Relaxed surfaces of Ta2Ni9Cu (C2/m)

Miller indices refer to the conventional cell with roughly a = 4.4 Å, b = 7.6 Å, c = 8.8 Å, beta = 109.5°. A slab's termination, or an adsorbate's site, needn't be the most stable one. Unless it was free, the lattice is the bulk crystal's, which may come from another functional.

A (001) slab (2 Cu, 18 Ni and 4 Ta atoms), relaxed in r2SCAN with the first 12 atoms held:
24
Lattice="4.4036 0 0 2.2018 3.8215 0 0 0 29.4009" pbc="T T F"
Ni 3.6 0 11.596
Ni 1.399 1.335 11.596
Ni 3.6 2.486 11.596
Ta 2.13 0 13.64
Ni 4.318 1.265 13.66
Ni 2.116 2.557 13.66
Cu 0.595 0 15.741
Ni 2.797 1.314 15.741
Ni 4.999 2.508 15.741
Ta 3.465 0 17.843
Ni 1.277 1.265 17.822
Ni 3.478 2.557 17.822
Cu 2.233 0 7.428
Ni 4.376 1.298 7.547
Ni 2.174 2.523 7.547
Ta 0.679 0 9.537
Ni 2.873 1.26 9.544
Ni 5.075 2.561 9.544
Ni 1.962 0 19.895
Ni 4.211 1.308 19.883
Ni 2.009 2.513 19.883
Ni 2.718 1.271 21.86
Ni 4.92 2.55 21.86
Ta 0.492 0 21.97

A (100) slab (5 Cu, 45 Ni and 10 Ta atoms), relaxed in r2SCAN:
60
Lattice="7.6429 0 0 0 8.7502 0 0 0 23.3238" pbc="T T F"
Ni 2.554 6.554 7.449
Ni 5.089 6.554 7.449
Cu 3.821 8.7 7.442
Ta 0 2.169 7.532
Ni 2.565 2.204 7.502
Ni 5.078 2.204 7.502
Ni 3.821 4.333 7.535
Ta 0 6.517 7.479
Ni 1.312 0.005 7.647
Ni 6.331 0.005 7.647
Ni 1.336 4.384 7.625
Ni 6.307 4.384 7.625
Ta 3.821 5.82 9.482
Ni 1.251 1.513 9.594
Ta 3.821 1.486 9.552
Ni 6.392 1.513 9.594
Ni 0 3.659 9.581
Ni 2.497 3.669 9.627
Ni 5.146 3.669 9.627
Ni 1.252 5.886 9.554
Ni 6.391 5.886 9.554
Cu 0 8.033 9.613
Ni 2.53 8.05 9.607
Ni 5.113 8.05 9.607
Ta 0 5.137 11.617
Ni 2.564 5.149 11.649
Ni 5.079 5.149 11.649
Ta 0 0.798 11.707
Ni 2.564 0.785 11.675
Ni 5.079 0.785 11.675
Ni 1.322 2.967 11.662
Ni 3.821 2.967 11.662
Ni 6.321 2.967 11.662
Ni 1.318 7.343 11.662
Cu 3.821 7.343 11.662
Ni 6.325 7.343 11.662
Ni 0 2.276 13.743
Ni 2.497 2.266 13.697
Ni 5.146 2.266 13.697
Ni 1.251 4.422 13.73
Ni 6.392 4.422 13.73
Ni 2.53 6.635 13.717
Ni 5.113 6.635 13.717
Cu 0 6.652 13.71
Ni 1.252 0.049 13.77
Ni 6.391 0.049 13.77
Ta 3.821 0.115 13.842
Ta 3.821 4.448 13.772
Ni 1.336 1.551 15.699
Ni 6.307 1.551 15.699
Ni 1.312 5.93 15.677
Ni 6.331 5.93 15.677
Ni 3.821 1.602 15.788
Ni 2.565 3.73 15.822
Ni 5.078 3.73 15.822
Ta 0 3.766 15.791
Ta 0 8.168 15.844
Cu 3.821 5.985 15.882
Ni 2.554 8.131 15.874
Ni 5.089 8.131 15.874

A (13-2) slab (5 Cu, 45 Ni and 10 Ta atoms), relaxed in r2SCAN:
60
Lattice="7.6311 0 0 -2.4291 8.8204 0 0 0 23.2915" pbc="T T F"
Ni 1.948 3.389 7.446
Ni 3.112 1.137 7.516
Ni 4.475 3.362 7.459
Ni 5.732 5.558 7.512
Ni -0.597 7.744 7.491
Ni 4.514 7.771 7.454
Ni 0.624 1.117 7.591
Cu 5.655 1.155 7.569
Ta -0.569 3.379 7.585
Ni 3.246 5.51 7.613
Ni 0.637 5.561 7.646
Ta 1.961 7.691 7.605
Ni 6.967 0.374 9.545
Ta 3.245 2.613 9.509
Ta -1.853 6.961 9.535
Ni 4.464 0.342 9.632
Cu 1.907 0.378 9.596
Ni 0.682 2.59 9.552
Ni 5.768 2.624 9.567
Ni 1.933 4.784 9.557
Ni 4.512 4.781 9.588
Ni 0.699 7.025 9.611
Ni 3.246 6.972 9.576
Ni -0.559 4.749 9.663
Ni 4.498 1.842 11.649
Ni 1.959 1.854 11.619
Ta 7.056 1.858 11.628
Ni 0.695 4.034 11.646
Ni 5.747 4.06 11.636
Ni 4.523 6.226 11.643
Ni -1.768 8.414 11.637
Cu 3.296 8.444 11.646
Ni 3.274 4.008 11.655
Ni -0.569 6.214 11.672
Ta 1.966 6.21 11.664
Ni 0.729 8.474 11.655
Ni 1.95 3.319 13.629
Ni 0.692 1.043 13.681
Ni 5.776 1.096 13.715
Ni -0.543 3.284 13.734
Ni 4.51 3.287 13.704
Ni 3.254 5.444 13.725
Ni 0.708 5.478 13.739
Cu -0.516 7.69 13.695
Ni 2.054 7.694 13.747
Ni 4.558 7.726 13.659
Ta 3.244 1.107 13.757
Ta 5.777 5.455 13.783
Ni 0.753 2.507 15.646
Ta 7.061 0.377 15.686
Ni 5.775 2.558 15.678
Ta 1.959 4.689 15.707
Cu 3.367 6.913 15.722
Ni 0.767 6.951 15.701
Ni 1.987 0.324 15.8
Ni 4.508 0.296 15.838
Ni 3.29 2.51 15.779
Ni -0.558 4.679 15.845
Ni 4.547 4.706 15.832
Ni -1.722 6.931 15.776

A (010) slab (3 Cu, 27 Ni and 6 Ta atoms), relaxed in r2SCAN:
36
Lattice="4.4036 0 0 1.6063 8.2911 0 0 0 25.2136" pbc="T T F"
Ni 0 0 7.591
Ni 1.526 2.09 7.563
Ni 3.005 4.146 7.621
Ni 4.484 6.201 7.563
Cu 2.202 0 8.702
Ni 0.803 4.146 8.723
Ta 3.744 2.096 8.816
Ta 2.266 6.195 8.816
Ni 0 0 10.133
Ni 1.528 2.077 10.056
Ni 4.482 6.214 10.056
Ni 3.005 4.146 10.154
Ni 2.202 0 11.294
Ni 3.727 2.085 11.338
Ni 0.803 4.146 11.275
Ni 2.283 6.207 11.338
Cu 0 0 12.607
Ta 1.538 2.1 12.607
Ni 3.005 4.146 12.607
Ta 4.472 6.191 12.607
Ni 2.202 0 13.92
Ni 3.727 2.085 13.875
Ni 0.803 4.146 13.938
Ni 2.283 6.207 13.875
Ni 0 0 15.08
Ni 3.005 4.146 15.06
Ni 1.528 2.077 15.157
Ni 4.482 6.214 15.157
Ta 3.744 2.096 16.397
Ta 2.266 6.195 16.397
Cu 2.202 0 16.512
Ni 0.803 4.146 16.491
Ni 0 0 17.623
Ni 3.005 4.146 17.593
Ni 1.526 2.09 17.651
Ni 4.484 6.201 17.651
